Relaxed structures: amorphous Al88Sc6Zr6 oxynitride with 29% N

A learned potential made each cell by melting and quenching, and DFT then relaxed it at 0 K.

A cell of the glass, with its volume free (Al37N16O40Sc3Zr2), relaxed in r2SCAN+rVV10:
98
Lattice="10.2784 0 0 0 10.2784 0 0 0 10.2784" pbc="T T T"
O 1.368 0.245 0.031
Al 7.5 1.421 0.125
O 8.792 2.669 0.092
O 2.882 8.386 0.09
O 8.083 7.144 0.247
O 4.888 10.17 0.525
N 6.365 2.792 0.652
Al 0.795 4.326 1.035
N 9.464 5.163 0.993
N 2.326 5.436 1.085
Al 1.877 7.267 1.077
N 7.742 10.113 1.06
N 3.329 2.044 1.238
Al 7.955 3.828 1.407
O 5.985 7.627 1.476
Sc 3.008 10.091 1.519
Al 5.964 9.388 1.722
Al 5.004 2.597 1.902
Al 5.54 5.893 1.92
Al 8.48 6.52 1.933
O 0.661 2.965 2.19
O 4.738 4.314 2.202
O 7.202 5.325 2.244
N 1.799 8.187 2.647
Al 8.623 9.707 2.626
Al 2.259 2.333 2.666
Al 3.219 5.065 2.699
O 8.147 2.776 2.954
N 4.59 9.453 3.022
O 4.21 6.492 3.079
N 8.967 7.896 3.097
O 2.118 0.726 3.294
Al 9.773 2.309 3.313
O 9.79 0.542 3.477
N 5.388 2.104 3.723
O 7.222 9.751 3.723
N 2.734 3.693 3.83
Al 0.408 7.516 3.752
O 0.982 5.883 4.03
Zr 3.362 8.108 4.023
Al 7.048 2.609 4.417
Al 0.994 0.056 4.455
Zr 5.41 0.054 4.677
O 0.064 3.038 4.807
Al 4.187 3.078 4.764
Al 1.325 4.389 4.791
Al 7.915 8.417 4.884
O 0.789 8.697 5.067
O 7.376 4.015 5.345
O 6.221 8.307 5.529
O 3.643 9.712 5.482
O 8.899 7.099 5.717
O 3.687 7.002 5.811
O 6.881 1.391 5.874
O 1.351 0.89 5.974
O 3.705 2.068 6.146
O 4.617 4.301 6.069
O 8.752 9.587 6.074
Al 0.686 2.477 6.396
N 1.673 4.059 6.614
Al 6.283 4.326 6.601
Al 5.356 7.189 6.559
Al 10.014 8.345 6.735
Al 3.051 0.489 6.867
O 1.038 7.119 7.024
O 6.638 5.978 7.1
Al 8.423 6.186 7.133
Al 3.369 3.513 7.216
Al 8.912 0.511 7.346
Al 2.829 7.423 7.359
Al 6.245 1.462 7.534
Al 1.043 5.45 7.637
O 4.828 0.462 7.724
N 9.831 2.065 7.755
O 2.558 9.178 7.923
O 6.361 3.216 8.012
O 4.513 7.499 8.05
O 8.873 7.497 8.216
O 2.337 1.557 8.291
N 9.569 5.083 8.256
N 10.145 9.676 8.307
O 7.537 0.742 8.601
O 2.476 6.021 8.553
Al 0.72 0.982 8.802
Al 9.672 3.386 9.005
N 3.835 3.674 9.01
O 6.438 8.567 9.131
Sc 4.51 9.259 9.066
Al 1.361 8.946 9.359
Sc 8.317 9.03 9.511
Al 5.598 3.809 9.584
Al 9.476 6.362 9.687
Al 2.728 2.469 9.83
O 1.061 3.32 9.815
Al 3.51 5.349 9.807
Al 6.324 7.111 10.066
N 5.363 5.591 10.195
O 0.502 7.535 10.172

A cell of the glass, with its volume free (Al36N16O39Sc2Zr3), relaxed in r2SCAN+rVV10:
96
Lattice="10.3094 0 0 0 10.3094 0 0 0 10.3094" pbc="T T T"
Al 9.066 5.4 0.044
Al 6.142 5.795 0.058
O 10.015 6.914 0.151
N 9.007 0.308 0.407
O 5.99 9.752 0.351
O 7.006 2.408 0.581
Al 3.708 3.925 0.551
Al 7.289 0.633 0.79
N 2 7.945 0.909
N 1.627 0.79 1.109
Al 3.513 6.795 1.124
Al 10.148 1.036 1.657
O 4.463 2.66 1.745
Al 0.306 4.111 1.734
Al 2.389 9.516 1.742
O 2.162 3.364 1.751
O 8.967 5.1 1.797
O 6.447 5.813 1.773
Al 0.547 7.042 1.759
O 3.945 0.031 1.999
O 3.961 5.269 2.13
Al 5.406 9.313 2.124
Al 3.013 1.66 2.165
Al 6.176 2.643 2.175
O 9.882 2.668 2.318
O 6.585 0.903 2.581
N 1.083 5.559 2.649
N 4.369 7.776 2.709
O 7.134 8.838 2.83
Al 2.562 4.602 2.948
Al 7.669 5.198 2.969
Al 5.258 6.167 3.11
O 9.836 7.587 3.145
N 9.775 0.33 3.333
Al 8.894 9.065 3.264
O 1.907 9.163 3.425
N 6.913 3.622 3.52
O 2.512 1.391 3.894
O 6.933 6.459 4.07
Al 3.09 8.032 4.145
Sc 9.143 2.411 4.229
Al 0.299 6.238 4.238
Al 1.075 0.236 4.279
Al 6.898 0.374 4.31
O 2.75 3.997 4.542
Al 6.737 8.125 4.601
O 4.541 5.815 4.749
O 5.622 9.564 4.786
N 9.551 4.929 5.017
O 8.164 9.21 4.978
N 1.908 6.747 5.06
Al 3.11 2.402 5.225
Al 6.422 3.239 5.273
N 7.445 1.668 5.461
N 0.346 2.266 5.571
Al 3.033 5.375 5.739
O 4.783 2.722 5.778
O 3.387 8.711 5.755
N 0.678 9.885 6.003
Al 0.411 3.965 6.116
Al 5.574 5.97 6.167
O 6.789 4.727 6.28
O 6.177 7.615 6.285
Al 9.274 9.236 6.39
Al 4.949 9.012 6.539
N 9.676 7.459 6.606
O 2.767 1.534 6.739
Zr 1.503 8.083 6.666
Al 1.031 1.182 6.844
O 2.009 4.376 6.838
Zr 8.656 5.717 6.804
Al 7.188 1.042 7.2
O 4.166 5.788 7.226
N 5.647 0.091 7.556
O 8.631 0.05 7.665
O 9.986 4.544 7.687
Sc 4.477 1.837 7.798
O 6.61 2.444 8.137
O 4.194 8.341 8.201
O 1.855 6.851 8.335
O 0.712 1.351 8.607
Al 3.738 6.674 8.743
O 0.56 9.099 8.719
Zr 1.604 4.526 8.879
Al 9.753 0.105 9.095
Al 4.961 9.658 9.148
O 3.65 0.516 9.279
N 7.596 5.24 9.336
O 2.858 2.921 9.454
Al 6.818 3.511 9.476
Al 1.043 7.755 9.649
Al 2.142 1.28 9.717
O 5.279 4.239 10.013
N 2.884 5.492 10.092
O 4.892 7.02 10.194
O 0.124 4.23 10.263

A cell of the glass, with its volume free (Al38N17O40Sc3Zr2), relaxed in r2SCAN+rVV10:
100
Lattice="10.3392 0 0 0 10.3392 0 0 0 10.3392" pbc="T T T"
O 0.676 6.923 0.319
Sc 7.455 8.463 0.332
Al 4.392 7.814 0.375
Al 2.305 1.162 0.595
O 6.773 1.397 0.609
O 6.834 4.135 0.633
O 9.531 4.414 0.601
Al 9.442 6.18 0.633
Al 5.126 4.727 0.886
Al 5.394 0.326 1.019
Al 1.69 8.112 1.188
N 8.647 9.84 1.216
Al 10.219 0.366 1.273
N 1.549 9.948 1.445
O 1.463 2.511 1.503
Al 2.161 4.26 1.545
Al 8.258 3.663 1.647
N 3.859 1.059 1.675
N 9.172 2.091 2.149
O 6.733 7.483 2.086
N 3.909 8.322 2.142
N 3.91 4.407 2.24
Al 7.842 0.696 2.329
O 9.27 6.546 2.407
Al 4.228 2.609 2.631
Al 3.017 9.974 2.595
O 6.191 10.194 2.566
O 1.639 7.429 2.872
Al 0.351 2.834 3.033
Al 5.632 8.561 2.954
O 7.766 4.517 3.148
N 1.149 4.559 3.083
Al 7.606 6.358 3.197
O 5.88 2.583 3.329
Al 0.442 6.206 3.353
O 3.033 2.643 3.92
Al 3.302 7.627 3.891
O 8.003 0.702 4.13
O 6.085 5.873 4.163
Al 6.241 4.146 4.256
Al 2.791 4.51 4.264
N 2.679 9.92 4.436
Al 6.573 1.538 4.611
N 0.512 1.977 4.742
O 7.78 7.478 4.688
N 5.004 8.352 4.66
Al 2.354 1.349 4.832
O 10.06 9.4 4.895
N 3.038 6.248 5.046
O 0.07 6.572 5.072
Al 9.484 0.76 5.156
O 4.649 4.134 5.339
Al 6.134 7.122 5.407
Al 9.299 7.887 5.368
O 5.2 0.991 5.521
O 6.949 3.015 5.606
Al 1.344 9.427 5.639
O 1.706 4.43 5.9
Al 4.76 9.652 5.908
Al 1.086 2.889 6.338
Al 1.473 6.236 6.268
O 2.837 2.011 6.467
Al 4.013 5.498 6.549
O 8.546 0.879 6.646
O 1.644 8.069 6.648
O 1.089 0.326 6.838
Zr 5.025 2.711 6.827
O 5.587 6.381 6.932
O 6.297 9.313 6.943
O 8.915 8.161 7.078
Sc 8.257 3.261 7.308
Al 8.002 9.695 7.319
O 8.247 5.324 7.407
O 10.302 3.135 7.637
N 3.794 9.702 7.582
O 3.836 4.075 7.725
Al 2.497 0.765 7.776
O 2.982 6.392 7.82
Al 2.886 8.161 7.932
O 0.513 6.181 7.972
O 6.369 3.776 8.124
Al 9.178 6.666 8.085
O 5.585 1.43 8.448
Al 5.523 9.978 8.494
Sc 6.596 5.711 8.639
O 7.662 9.898 8.998
N 2.414 1.831 9.237
O 8.196 2.485 9.203
Al 3.243 3.463 9.257
Al 1.742 6.158 9.296
Al 6.38 2.73 9.681
Zr 0.218 2.927 9.684
N 8.264 6.817 9.686
O 2.755 7.851 9.832
N 10.256 1.017 9.934
Al 8.414 0.826 9.961
N 2.011 4.54 10.067
O 4.715 3.325 10.189
N 5.41 9.227 10.184
O 5.123 6.242 10.271

A cell of the glass, with its volume free (Al39N17O42Sc2Zr3), relaxed in r2SCAN+rVV10:
103
Lattice="10.4589 0 0 0 10.4589 0 0 0 10.4589" pbc="T T T"
O 0.801 10.219 0.072
O 2.556 6.068 0.239
Al 0.963 6.74 0.227
Al 8.456 5.394 0.474
Zr 4.124 4.765 0.567
O 8.538 3.635 0.71
O 10.218 5.579 0.725
O 3.536 9.708 0.793
O 7.01 1.482 0.915
O 6.212 8.972 0.913
O 5.876 3.817 1.026
Al 9.864 9.395 0.959
Al 5.802 7.24 1.203
Al 0.343 2.173 1.344
O 0.594 7.981 1.418
Al 2.054 10.304 1.421
O 9.542 0.914 1.543
O 4.508 1.703 1.52
O 7.366 6.381 1.49
O 1.964 1.579 1.846
Al 7.288 3.064 1.768
Zr 5.594 0.109 2.006
O 3.481 4.186 2.432
Al 0.069 5.128 2.462
O 0.221 3.374 2.622
O 9.09 9.152 2.568
Al 3.381 2.41 2.765
O 1.575 5.927 2.903
N 5.149 6.641 2.852
O 1.815 9.552 2.953
Al 8.908 0.355 3.122
Al 1.529 7.751 3.115
Al 7.023 6.226 3.282
N 9.096 5.774 3.359
O 7.197 0.637 3.467
O 7.723 3.194 3.461
Al 3.346 5.684 3.534
Al 9.246 7.642 3.529
O 4.875 9.639 3.69
O 3.005 7.455 4.095
Al 4.702 7.923 4.146
O 10.236 0.936 4.203
Al 0.534 2.583 4.202
O 7.611 7.728 4.171
N 4.844 1.983 4.262
O 2.291 2.641 4.317
Al 6.71 2.098 4.431
O 0.26 8.052 4.381
Al 8.565 4.62 4.713
O 6.771 5.151 4.699
Sc 1.152 9.926 4.788
Al 4.481 0.302 5.059
Al 3.735 3.064 5.307
N 3.777 4.933 5.262
N 9.981 3.443 5.425
N 2.835 0.077 5.65
Al 5.452 5.672 5.823
N 5.433 7.533 5.817
Sc 7.66 7.831 6.142
O 8.271 9.875 6.085
N 7.284 2.174 6.239
O 8.857 5.573 6.339
O 5.501 10.262 6.499
O 1.074 6.07 6.647
Al 9.183 2.333 6.691
Al 2.705 5.321 6.744
Al 0.089 4.561 6.791
Al 7.078 0.443 6.918
O 0.912 9.277 6.946
O 4.345 2.739 6.993
Al 5.091 8.613 7.262
Al 9.568 9.803 7.331
Al 2.525 10.034 7.325
Al 6.049 3.179 7.413
O 1.876 3.794 7.367
N 6.236 5.033 7.384
Al 0.575 7.56 7.479
N 9.301 7.999 7.581
Al 8.05 4.968 7.809
N 9.927 1.073 7.872
O 3.665 6.062 7.936
O 9.292 3.685 7.979
Al 3.045 2.688 8.238
N 6.535 8.17 8.39
N 3.602 8.847 8.353
O 7.624 0.231 8.606
N 2.545 0.944 8.642
Al 6.067 6.293 8.799
N 6.752 2.788 9.017
Al 8.305 7.724 9.008
O 1.298 7.383 9.078
Al 0.8 1.041 9.188
N 7.938 5.975 9.311
Al 3.262 7.131 9.257
Zr 8.461 2.066 9.618
Al 3.734 10.232 9.588
O 3.96 3.207 9.695
Al 6.722 9.619 9.709
O 5.343 0.435 9.782
O 0.275 2.442 10.098
N 4.957 6.535 10.215
O 8.592 8.929 10.262
Al 5.515 2.242 10.36

A cell of the glass, with its volume free (Al38N17O42Sc3Zr3), relaxed in r2SCAN+rVV10:
103
Lattice="10.4671 0 0 0 10.4671 0 0 0 10.4671" pbc="T T T"
Al 0.646 1.874 0.004
N 5.226 4.052 0.092
O 9.901 6.29 0.134
Al 0.663 7.64 0.12
O 9.793 8.785 0.136
Al 8.502 7.481 0.153
Sc 3.161 4.551 0.287
N 4.65 0.766 0.367
O 1.874 9.039 0.375
Al 9.011 10.246 0.536
O 8.523 3.912 0.576
Al 10.166 4.642 0.583
O 6.835 1.942 0.774
O 7.245 6.277 0.787
Al 5.112 2.48 1.098
Al 8.431 2.236 1.443
O 4.362 8.263 1.356
O 0.676 1.744 1.766
O 3.132 3.137 1.771
Al 4.591 10.026 1.82
N 1.128 7.307 2.081
O 8.293 8.157 2.057
Al 1.668 9.079 2.135
N 8.784 0.492 2.215
N 0.513 4.489 2.251
O 3.56 5.638 2.38
Al 7.468 6.644 2.509
O 3.009 10.227 2.582
Al 1.568 3.013 2.742
Al 4.31 7.178 2.783
O 5.297 2.678 2.863
Al 7.691 9.71 2.904
Al 1.68 5.765 3.048
O 8.555 2.988 3.143
N 5.877 10.094 3.134
Al 10.251 0.824 3.328
Al 4.055 3.982 3.266
O 5.965 7.005 3.277
Al 9.605 4.42 3.492
N 0.667 9.651 3.55
N 8.627 5.979 3.739
Zr 10.065 7.735 3.734
Al 5.516 1.268 3.986
O 2.443 4.146 4.047
Al 2.341 0.357 4.118
O 1.265 1.809 4.088
O 3.775 7.967 4.266
N 8.071 8.959 4.579
O 3.882 1.331 4.734
N 1.049 6.487 4.662
O 4.84 4.396 4.83
Zr 6.079 8.472 4.854
Al 8.375 2.59 4.963
N 10.106 3.857 5.16
N 9.539 1.118 5.297
N 6.617 1.777 5.343
Al 8.055 5.807 5.521
Zr 2.08 8.284 5.512
O 7.574 4.144 5.734
Al 9.242 9.83 5.724
Al 0.46 2.346 5.803
Al 5.997 3.481 5.751
O 10.417 8.478 5.944
N 2.202 10.214 5.867
Al 0.297 5.353 6.006
Sc 3.197 4.472 6.125
O 6.679 6.803 6.073
O 5.383 9.736 6.245
Al 3.144 1.161 6.372
O 2.246 2.652 6.572
O 9.345 6.262 6.658
Al 5.871 1.106 6.985
O 3.142 7.758 7.165
O 5.31 2.952 7.29
N 1.58 5.108 7.307
O 4.54 5.514 7.498
O 8.895 9.578 7.516
O 0.033 2.495 7.618
Al 9.688 7.772 7.643
Al 4.379 9.057 7.597
Al 6.074 6.453 7.722
O 4.144 0.729 7.753
Sc 9.051 1.207 8.159
Al 2.167 6.593 8.194
O 5.828 8.152 8.24
Al 1.537 3.368 8.282
N 6.921 0.618 8.367
Al 4.985 4.127 8.626
O 0.722 7.567 8.632
Al 7.349 9.174 8.561
O 6.699 5.1 8.7
O 8.253 7.6 8.823
O 3.224 3.712 8.937
O 3.713 9.292 9.192
O 1.918 1.385 9.393
Al 3.429 0.567 9.453
O 2.811 6.543 9.896
O 0.849 3.687 10.048
Al 6.409 0.664 10.121
N 9.408 1.318 10.122
Al 6.984 4.728 10.423
Al 3.328 8.154 10.412
O 7.359 9.61 10.415

A cell of the glass, with its volume free (Al37N16O40Sc3Zr2), relaxed in r2SCAN+rVV10:
98
Lattice="10.3134 0 0 0 10.3134 0 0 0 10.3134" pbc="T T T"
Al 2.511 1.641 0.064
Al 5.756 8.918 0.087
Al 6.379 5.872 0.348
Al 0.953 3.741 0.384
N 7.854 4.71 0.406
N 0.559 1.92 0.459
O 2.709 3.478 0.453
Al 8.593 7.758 0.804
N 5.474 2.856 0.905
Al 4.24 4.307 0.893
N 4.17 8.103 0.876
Al 2.891 9.459 0.955
O 8.853 9.451 1.028
Al 7.211 3.246 1.435
O 1.267 9.1 1.416
O 6.241 10.135 1.378
N 3.413 0.804 1.458
N 8.392 1.852 1.512
O 2.991 5.811 1.52
Al 5.145 1.193 1.742
O 0.258 4.666 1.85
Al 8.842 5.124 1.944
O 5.517 5.67 1.919
Al 7.902 0.164 2.09
O 8.629 6.83 2.325
Al 4.334 6.916 2.33
Al 10.204 1.867 2.38
Al 1.55 5.642 2.583
O 7.622 4.244 2.901
Al 0.785 8.996 3.128
O 10.15 0.26 3.208
O 1.504 2.389 3.154
O 1.045 7.197 3.193
Sc 2.963 1.097 3.452
O 5.08 1.178 3.553
O 9.582 2.717 3.942
O 2.483 9.496 3.859
O 7.569 10.276 3.869
O 3.93 7.03 4.009
Al 6.471 4.899 4.099
Al 8.527 7.162 4.1
O 4.775 4.309 4.172
N 1.876 5.013 4.3
O 9.592 8.536 4.42
N 6.909 6.598 4.638
Al 5.997 0.195 4.699
Al 3.61 5.43 4.832
O 9.604 6.008 4.935
Al 0.977 6.581 4.896
Al 9.331 10.277 4.874
Zr 1.035 3.255 4.968
Al 3.439 8.602 5.12
Al 8.352 2.708 5.232
O 5.243 8.942 5.215
O 2.929 2.12 5.315
O 6.846 3.567 5.296
O 0.65 10.234 5.827
Sc 4.977 3.005 5.936
N 2.171 7.495 5.931
Al 6.276 7.634 5.947
N 8.542 1.123 6.161
O 9.491 3.648 6.232
O 5.793 1.071 6.254
Al 2.055 0.972 6.369
N 3.757 5.048 6.626
Al 9.41 5.356 6.56
Al 1.381 8.906 6.805
N 3.011 9.85 6.839
O 1.058 2.224 7.038
O 7.487 8.553 7.011
O 0.761 5.673 7.062
Al 2.437 6.149 7.205
O 5.922 6.625 7.425
Al 9.681 1.879 7.454
Zr 7.068 0.219 7.696
O 5.622 3.486 7.909
Al 5.031 5.158 7.932
N 8.688 6.01 8.078
O 0.398 8.333 8.1
Al 7.376 7.263 8.287
Al 3.797 10.239 8.425
O 9.372 0.44 8.744
O 9.057 2.936 8.755
Al 0.29 6.59 8.758
N 5.453 9.606 8.756
O 2.292 6.683 8.907
O 3.849 1.669 9.031
Al 8.888 4.595 9.217
O 7.025 1.506 9.265
Al 5.488 2.395 9.318
O 0.312 4.891 9.568
O 2.363 10.028 9.606
N 4.784 5.428 9.754
Sc 0.272 9.396 9.884
Al 8.987 1.663 10.036
N 7.029 7.532 10.144
Al 3.475 6.672 10.159
O 10.033 7.392 10.256
